Relaxed point defects in Y3CaInMgSe8 (Pmn21)

Each is one defect in a periodic cell, named by the atoms that it adds and removes. Nearby atoms may have rearranged, and its site needn't be the most stable one. Unless it was free, the lattice is the bulk crystal's, which may come from another functional.

Ca in place of one Y atom (Ca9In8Mg8Se64Y23, charge -1), relaxed in r2SCAN+rVV10:
112
Lattice="8.2443 0 13.6289 -8.2443 0 13.6289 8.2443 -14.2105 0" pbc="T T T"
In 0 -2.282 2.807
Y 6.233 -10.603 3.39
Mg 4.113 -4.92 4.032
Se 8.245 -9.421 4.929
Se 6.148 -12.986 5.015
Se 10.341 -12.985 5.016
Se 4.117 -9.534 5.1
Se 4.108 -2.59 5.136
Se 2.097 -6.002 5.239
Se 6.074 -6.008 5.264
Se -0.001 -2.314 5.349
In 4.122 -11.934 6.21
Ca 8.244 -13.939 6.83
Y 2.096 -3.584 6.804
Y 6.133 -3.61 6.785
Y 4.13 -7.287 6.905
Mg 8.244 -9.31 7.413
Se 4.108 -4.839 8.342
Se -2.037 -1.221 8.424
Se 2.036 -1.221 8.424
Se 0 -4.672 8.508
Se 8.243 -11.625 8.554
Se 2.001 -8.204 8.636
Se 6.243 -8.212 8.638
Se 4.118 -11.892 8.754
In -0.001 -2.266 9.617
Y 2.02 -10.617 10.207
Y 6.221 -10.626 10.207
Y 10.267 -10.627 10.207
Y 0 -6.913 10.318
Y 8.244 -6.907 10.31
Ca -4.128 -0.26 10.251
Ca 4.127 -0.26 10.251
Mg 4.124 -4.907 10.846
Se 0 -9.365 11.737
Se 8.244 -9.363 11.734
Se 2.087 -12.973 11.84
Se 6.152 -12.978 11.839
Se 10.336 -12.978 11.841
Se 14.401 -12.973 11.839
Se 4.129 -9.534 11.9
Se 12.359 -9.535 11.9
Se -2.119 -5.996 12.04
Se 2.118 -5.997 12.04
Se 6.13 -6.005 12.04
Se 10.358 -6.007 12.04
Se -4.126 -2.59 11.959
Se 4.124 -2.589 11.959
Se -0.001 -2.306 12.154
Se 8.243 -2.317 12.166
In 4.121 -11.924 13.039
In 12.368 -11.924 13.04
Y -6.147 -3.594 13.613
Y -2.09 -3.58 13.628
Y 2.088 -3.581 13.628
Y 6.146 -3.594 13.613
Ca -0.001 -13.95 13.66
Ca 8.244 -13.946 13.66
Y 4.108 -7.312 13.729
Y 12.381 -7.313 13.729
Mg 8.244 -9.293 14.245
Mg -0.001 -9.301 14.256
Se -4.125 -4.848 15.143
Se 4.125 -4.848 15.143
Se -6.208 -1.237 15.244
Se -2.037 -1.215 15.244
Se 2.036 -1.214 15.244
Se 6.207 -1.236 15.244
Se 0 -4.658 15.277
Se 8.244 -4.682 15.318
Se -0.001 -11.633 15.364
Se 8.244 -11.61 15.359
Se -2.056 -8.267 15.395
Se 2.054 -8.268 15.393
Se 6.243 -8.203 15.453
Se 10.244 -8.204 15.452
Se 4.123 -11.903 15.578
Se 12.364 -11.903 15.579
In -0.001 -2.294 16.42
Y 2.01 -10.604 17.018
Y 6.215 -10.623 17.022
Y 10.272 -10.623 17.023
Ca -0.001 -6.907 17.125
Y 8.244 -6.91 17.133
Ca -4.119 -0.259 17.069
Ca 4.117 -0.259 17.069
Mg 4.129 -4.921 17.661
Se 8.244 -9.366 18.546
Se 6.167 -12.978 18.653
Se 10.321 -12.978 18.654
Se 4.127 -9.534 18.729
Se 4.135 -2.59 18.765
Se 2.169 -6.009 18.893
Se 6.146 -6.001 18.867
Se -0.001 -2.331 18.97
In 4.122 -11.934 19.838
Y 2.11 -3.61 20.413
Y 6.147 -3.583 20.433
Ca 8.244 -13.964 20.476
Y 4.113 -7.287 20.533
Mg 8.243 -9.294 21.059
Se 4.136 -4.839 21.971
Se 0 -4.673 22.129
Se -2.038 -1.241 22.057
Se 2.037 -1.241 22.057
Se 8.244 -11.617 22.169
Se 2 -8.212 22.266
Se 6.242 -8.203 22.265
Se 4.125 -11.892 22.383
In 0 -2.277 23.252
Y 6.223 -10.617 23.835
Mg 4.119 -4.908 24.475

Mg in place of one Y atom (Ca8In8Mg9Se64Y23, charge -1), relaxed in r2SCAN+rVV10:
112
Lattice="8.2443 0 13.6289 -8.2443 0 13.6289 8.2443 -14.2105 0" pbc="T T T"
In -0.007 -2.282 2.801
Y 6.223 -10.618 3.4
Mg 4.125 -4.908 4.016
Se 8.243 -9.342 4.914
Se 6.147 -12.988 5.018
Se 10.335 -12.981 5.025
Se 4.12 -9.531 5.099
Se 4.119 -2.592 5.141
Se 2.116 -6.001 5.221
Se 6.127 -6.003 5.226
Se -0.002 -2.32 5.346
In 4.119 -11.933 6.214
Y 2.095 -3.583 6.812
Y 6.148 -3.583 6.798
Ca 8.24 -13.961 6.853
Y 4.122 -7.288 6.907
Mg 8.243 -9.288 7.425
Se 4.125 -4.845 8.329
Se 2.03 -1.233 8.432
Se 8.241 -11.608 8.541
Se 0.001 -4.682 8.502
Se -2.016 -1.246 8.462
Se 2.013 -8.209 8.63
Se 6.237 -8.204 8.634
Se 4.125 -11.9 8.757
In 0.02 -2.294 9.688
Y 2.031 -10.619 10.213
Y 6.217 -10.619 10.215
Y 10.269 -10.615 10.203
Y 0.043 -6.885 10.345
Y 8.223 -6.89 10.327
Ca -4.106 -0.27 10.268
Ca 4.111 -0.295 10.282
Mg 4.057 -4.856 10.862
Se 0.004 -9.367 11.735
Se 8.244 -9.352 11.731
Se 2.096 -12.977 11.842
Se 10.323 -12.96 11.835
Se 14.405 -12.969 11.836
Se 6.176 -12.973 11.851
Se 4.124 -9.523 11.911
Se 12.367 -9.526 11.907
Se -2.119 -6.023 12.037
Se 6.101 -5.974 12.029
Se 10.362 -6 12.039
Se -4.095 -2.597 11.97
Se 4.045 -2.58 11.993
Se 2.083 -5.954 12.076
Se 0.108 -2.384 12.211
Se 8.233 -2.326 12.174
In 4.134 -11.918 13.028
In 12.364 -11.929 13.026
Y -6.138 -3.584 13.618
Y -2.023 -3.602 13.62
Mg 2.141 -3.584 13.609
Y 6.057 -3.554 13.618
Ca 0.004 -13.955 13.657
Ca 8.28 -14.014 13.674
Y 12.371 -7.292 13.721
Y 4.079 -7.233 13.71
Mg 0 -9.291 14.246
Mg 8.234 -9.292 14.243
Se -4.107 -4.847 15.137
Se 4.043 -4.811 15.115
Se 2.085 -1.312 15.183
Se 0.088 -4.688 15.272
Se 8.229 -4.67 15.303
Se -2.007 -1.264 15.268
Se -6.204 -1.232 15.251
Se 6.215 -1.202 15.256
Se -0.002 -11.614 15.361
Se 8.242 -11.617 15.352
Se -2.01 -8.204 15.45
Se 6.231 -8.195 15.44
Se 10.242 -8.198 15.444
Se 2.004 -8.211 15.453
Se 4.118 -11.889 15.572
Se 12.365 -11.879 15.569
In 0.083 -2.32 16.406
Y 2.018 -10.614 17.028
Y 6.22 -10.608 17.012
Y 10.262 -10.616 17.018
Ca 4.077 -0.276 17.036
Y 0.008 -6.866 17.096
Y 8.23 -6.889 17.114
Ca -4.099 -0.265 17.058
Mg 4.11 -4.899 17.614
Se 8.241 -9.345 18.542
Se 6.166 -12.964 18.652
Se 10.319 -12.969 18.653
Se 4.122 -9.527 18.728
Se 6.117 -5.994 18.846
Se 4.126 -2.59 18.774
Se 2.122 -6.004 18.859
Se 0.001 -2.328 18.971
In 4.126 -11.928 19.846
Y 2.099 -3.584 20.426
Y 6.148 -3.583 20.44
Ca 8.245 -13.965 20.474
Y 4.125 -7.29 20.537
Mg 8.244 -9.287 21.056
Se 4.122 -4.845 21.962
Se 0.002 -4.673 22.132
Se -2.037 -1.23 22.062
Se 2.038 -1.234 22.073
Se 8.248 -11.611 22.169
Se 1.999 -8.192 22.265
Se 6.244 -8.192 22.264
Se 4.121 -11.903 22.389
In -0.004 -2.277 23.265
Y 6.221 -10.611 23.83
Mg 4.133 -4.906 24.474

Mg in place of one In atom (Ca8In7Mg9Se64Y24, charge -1), relaxed in r2SCAN+rVV10:
112
Lattice="8.2443 0 13.6289 -8.2443 0 13.6289 8.2443 -14.2105 0" pbc="T T T"
In 0.001 -2.283 2.823
Y 6.224 -10.619 3.416
Mg 4.128 -4.908 4.039
Se 8.245 -9.334 4.917
Se 6.147 -12.994 5.02
Se 10.344 -12.994 5.02
Se 4.123 -9.535 5.115
Se 2.119 -6.01 5.242
Se 6.119 -6.018 5.245
Se 4.111 -2.591 5.155
Se 0 -2.333 5.366
In 4.122 -11.942 6.223
Ca 8.245 -13.954 6.841
Y 2.107 -3.594 6.821
Y 4.125 -7.297 6.926
Mg 8.245 -9.293 7.428
Se 4.141 -4.844 8.334
Se -2.031 -1.232 8.44
Se 2.032 -1.232 8.44
Se 8.244 -11.613 8.545
Se 0.001 -4.685 8.514
Se 6.244 -8.209 8.649
Se 2.001 -8.208 8.652
Se 4.127 -11.9 8.768
In 0.001 -2.286 9.639
Y 2.023 -10.632 10.213
Y 6.222 -10.629 10.22
Y 10.267 -10.629 10.22
Y 8.246 -6.904 10.33
Ca -4.106 -0.268 10.283
Ca 4.107 -0.268 10.283
Y 0.002 -6.898 10.351
Mg 4.109 -4.907 10.848
Se 0.001 -9.372 11.743
Se 8.245 -9.362 11.743
Se 2.095 -12.978 11.857
Se 6.181 -12.974 11.853
Se 10.309 -12.974 11.854
Se 14.395 -12.979 11.856
Se 4.123 -9.538 11.916
Se 12.367 -9.539 11.916
Se 6.122 -6.007 12.049
Se 10.369 -6.008 12.049
Se -4.109 -2.604 11.971
Se 4.111 -2.604 11.971
Se -2.115 -5.999 12.063
Se 2.118 -5.998 12.064
Se 0 -2.332 12.17
Se 8.245 -2.321 12.178
In 4.141 -11.939 13.043
In 12.349 -11.94 13.043
Y -6.135 -3.585 13.623
Y 6.137 -3.585 13.623
Ca 0.001 -13.954 13.676
Ca 8.244 -14.004 13.726
Y 4.112 -7.299 13.725
Y 12.379 -7.299 13.724
Y -2.077 -3.554 13.7
Y 2.079 -3.552 13.7
Mg 0.001 -9.295 14.256
Mg 8.245 -9.296 14.255
Se -4.136 -4.863 15.158
Se 4.139 -4.862 15.158
Se 0.002 -4.653 15.348
Se 8.246 -4.679 15.322
Se -2.01 -1.251 15.274
Se -6.21 -1.235 15.26
Se 2.012 -1.25 15.272
Se 6.212 -1.235 15.26
Se 0 -11.614 15.376
Se 8.244 -11.608 15.371
Se -2.006 -8.212 15.46
Se 2.008 -8.212 15.46
Se 6.242 -8.203 15.459
Se 10.248 -8.203 15.459
Se 4.119 -11.878 15.583
Se 12.37 -11.878 15.583
Mg 0.002 -2.281 16.458
Y 2.021 -10.62 17.045
Y 6.221 -10.621 17.035
Y 10.268 -10.622 17.035
Ca -4.066 -0.277 17.035
Ca 4.067 -0.277 17.036
Y 0.001 -6.852 17.102
Y 8.246 -6.904 17.137
Mg 4.118 -4.908 17.668
Se 8.245 -9.355 18.56
Se 6.17 -12.97 18.668
Se 10.321 -12.97 18.67
Se 4.123 -9.535 18.744
Se 4.134 -2.591 18.784
Se 2.127 -6.019 18.874
Se 6.127 -6.009 18.87
Se 0.001 -2.352 18.971
In 4.125 -11.943 19.852
Y -2.063 -3.565 20.415
Y 2.064 -3.566 20.415
Y 6.138 -3.594 20.45
Ca 8.245 -14.014 20.474
Y 4.122 -7.298 20.555
Mg 8.245 -9.303 21.073
Se 4.105 -4.845 21.963
Se -2.049 -1.235 22.096
Se 2.05 -1.235 22.095
Se 8.245 -11.631 22.176
Se 0 -4.686 22.152
Se 2.002 -8.21 22.277
Se 6.245 -8.208 22.281
Se 4.118 -11.9 22.396
In 0.001 -2.284 23.262
Y 6.222 -10.631 23.842
Mg 4.138 -4.908 24.477
